Relaxed structures: P63/mmc Co(0001) on Pnma PbCl2(001)

13 cells of Co(0001) on 2 of PbCl2(001), with [2-750] along [1-10]; the film is strained by +1.8% and −1.7% in the plane and +0.0% along its normal. The learned potential PET-MAD placed the film on the substrate, for up to three pairs of terminations. DFT then relaxed up to 6 Å on each side of the interface, with the rest of the substrate held and the rest of the film rigid, and the same atoms of each slab alone.

The interface (Cl32Co78Pb16), relaxed in r2SCAN+rVV10:
126
Lattice="4.524 7.5669 0 -4.524 7.5669 0 0 0 43.2" pbc="T T F"
Cl -1.133 7.47 7.35
Cl 3.391 7.47 7.35
Cl 1.132 2.604 8.004
Cl 1.132 10.171 8.004
Pb -3.395 5.754 8.105
Pb 1.129 5.754 8.105
Cl -1.134 4.725 9.541
Pb -1.131 9.331 9.537
Pb 3.393 9.331 9.537
Cl -1.134 12.292 9.541
Cl -3.392 7.31 10.327
Cl 1.132 7.31 10.327
Cl 1.132 3.644 11.94
Cl 1.133 11.211 11.94
Pb -1.131 5.584 12.519
Pb -1.131 13.151 12.519
Cl -1.131 8.643 12.717
Cl 3.393 8.643 12.717
Cl -3.393 6.49 14.075
Cl 1.131 6.49 14.075
Pb 1.131 1.983 14.272
Pb 1.131 9.55 14.272
Cl -1.131 3.947 14.864
Cl -1.131 11.514 14.864
Cl -1.131 7.73 16.454
Cl 3.393 7.73 16.454
Pb -3.393 5.766 17.046
Pb 1.131 5.766 17.046
Cl 1.131 2.707 17.244
Cl 1.131 10.274 17.244
Cl -1.131 4.86 18.602
Cl -1.131 12.427 18.602
Pb -1.131 9.367 18.799
Pb 3.393 9.367 18.799
Cl -3.398 7.397 19.386
Cl 1.148 7.411 19.361
Cl 1.118 11.38 20.902
Cl 1.173 3.85 20.961
Pb -1.097 13.205 21.424
Pb -1.181 5.621 21.469
Cl -1.091 8.6 21.682
Cl 3.393 8.553 21.725
Cl -3.315 6.48 23.343
Pb 1.163 9.33 23.387
Pb -3.318 9.409 23.371
Cl 1.096 6.345 23.545
Cl -1.177 3.812 23.674
Cl -0.925 11.61 23.862
Co -3.302 6.244 25.835
Co 1.562 7.363 25.777
Co -1.579 4.433 25.907
Co 0.851 5.057 25.949
Co 3.311 5.617 25.939
Co -1.919 10.843 25.887
Co 0.5 11.419 25.938
Co 0.158 2.703 25.975
Co -0.896 6.802 25.955
Co 3.995 7.957 25.956
Co -2.594 8.546 25.984
Co -0.195 9.075 25.999
Co 2.251 9.657 26.015
Co 2.232 4.686 27.847
Co -1.957 5.849 27.83
Co 0.505 6.453 27.831
Co 2.908 7.023 27.831
Co 0.158 12.855 27.827
Co -0.886 1.784 27.901
Co -0.21 4.13 27.859
Co -3.688 7.589 27.863
Co -1.254 8.178 27.9
Co 1.191 8.757 27.882
Co -2.989 9.943 27.876
Co -0.559 10.518 27.862
Co 1.877 11.107 27.872
Co 0.193 2.671 29.924
Co -1.542 4.415 29.916
Co 0.895 5 29.907
Co 3.332 5.578 29.898
Co -3.28 6.159 29.913
Co -0.846 6.738 29.909
Co 1.588 7.325 29.917
Co 4.018 7.903 29.91
Co -2.599 8.491 29.919
Co -0.155 9.074 29.92
Co 2.278 9.655 29.921
Co -1.895 10.819 29.922
Co 0.542 11.403 29.913
Co -0.87 1.736 31.875
Co -0.174 4.064 31.875
Co 2.262 4.646 31.875
Co -1.914 5.81 31.875
Co 0.522 6.392 31.875
Co 2.958 6.974 31.875
Co -3.654 7.556 31.875
Co -1.218 8.138 31.875
Co 1.218 8.72 31.875
Co -2.958 9.885 31.875
Co -0.522 10.467 31.875
Co 1.914 11.049 31.875
Co 0.174 12.795 31.875
Co 0.174 2.706 33.877
Co -1.566 4.452 33.877
Co 0.87 5.034 33.877
Co 3.306 5.616 33.877
Co -3.306 6.198 33.877
Co -0.87 6.78 33.877
Co 1.566 7.362 33.877
Co 4.002 7.944 33.877
Co -2.61 8.527 33.877
Co -0.174 9.108 33.877
Co 2.262 9.691 33.877
Co -1.914 10.855 33.877
Co 0.522 11.437 33.877
Co -0.87 1.736 35.878
Co -0.174 4.064 35.878
Co 2.262 4.646 35.878
Co -1.914 5.81 35.878
Co 0.522 6.392 35.878
Co 2.958 6.974 35.878
Co -3.654 7.556 35.878
Co -1.218 8.138 35.878
Co 1.218 8.72 35.878
Co -2.958 9.885 35.878
Co -0.522 10.467 35.878
Co 1.914 11.049 35.878
Co 0.174 12.795 35.878

The strained slab of P63/mmc Co(0001) alone (Co78), relaxed in r2SCAN+rVV10:
78
Lattice="4.524 7.5669 0 -4.524 7.5669 0 0 0 23.04" pbc="T T F"
Co 0.177 2.697 6.562
Co -1.563 4.443 6.562
Co 0.873 5.025 6.562
Co 3.309 5.607 6.562
Co -3.303 6.189 6.562
Co -0.867 6.772 6.562
Co 1.569 7.354 6.562
Co 4.005 7.936 6.562
Co -2.607 8.518 6.562
Co -0.171 9.1 6.562
Co 2.265 9.682 6.562
Co -1.911 10.846 6.562
Co 0.525 11.428 6.562
Co -0.887 1.763 8.485
Co -0.192 4.091 8.485
Co 2.245 4.673 8.485
Co -1.931 5.837 8.485
Co 0.505 6.419 8.485
Co 2.941 7.001 8.485
Co -3.671 7.583 8.485
Co -1.235 8.165 8.485
Co 1.201 8.748 8.485
Co -2.975 9.912 8.485
Co -0.539 10.494 8.485
Co 1.897 11.076 8.485
Co 0.157 12.822 8.485
Co 0.197 2.674 10.551
Co -1.542 4.42 10.551
Co 0.893 5.002 10.551
Co 3.329 5.584 10.551
Co -3.283 6.166 10.551
Co -0.847 6.748 10.551
Co 1.589 7.33 10.551
Co 4.025 7.912 10.551
Co -2.586 8.494 10.551
Co -0.151 9.076 10.551
Co 2.285 9.658 10.551
Co -1.89 10.823 10.551
Co 0.545 11.405 10.551
Co -0.868 1.735 12.521
Co -0.172 4.063 12.521
Co 2.264 4.645 12.521
Co -1.912 5.809 12.521
Co 0.524 6.392 12.521
Co 2.96 6.974 12.521
Co -3.652 7.556 12.521
Co -1.216 8.138 12.521
Co 1.22 8.72 12.521
Co -2.956 9.884 12.521
Co -0.52 10.466 12.521
Co 1.916 11.048 12.521
Co 0.176 12.794 12.521
Co 0.176 2.705 14.522
Co -1.564 4.451 14.522
Co 0.872 5.033 14.522
Co 3.308 5.615 14.522
Co -3.304 6.198 14.522
Co -0.868 6.78 14.522
Co 1.568 7.362 14.522
Co 4.004 7.944 14.522
Co -2.608 8.526 14.522
Co -0.172 9.108 14.522
Co 2.264 9.69 14.522
Co -1.912 10.854 14.522
Co 0.524 11.436 14.522
Co -0.868 1.735 16.523
Co -0.172 4.063 16.523
Co 2.264 4.645 16.523
Co -1.912 5.809 16.523
Co 0.524 6.392 16.523
Co 2.96 6.974 16.523
Co -3.652 7.556 16.523
Co -1.216 8.138 16.523
Co 1.22 8.72 16.523
Co -2.956 9.884 16.523
Co -0.52 10.466 16.523
Co 1.916 11.048 16.523
Co 0.176 12.794 16.523
